Relaxed crystal structures

Fe3Co4H (I4/mmm), relaxed in PBE:
{"group": "I4/mmm", "cell": {"a": 2.787, "c": 21.149}, "sites": [["Fe", "2a", 0, 0, 0], ["H", "2b", 0, 0, 0.5], ["Co", "4e", 0, 0, 0.419], ["Fe", "4e", 0, 0, 0.1476], ["Co", "4e", 0, 0, 0.2856]]}
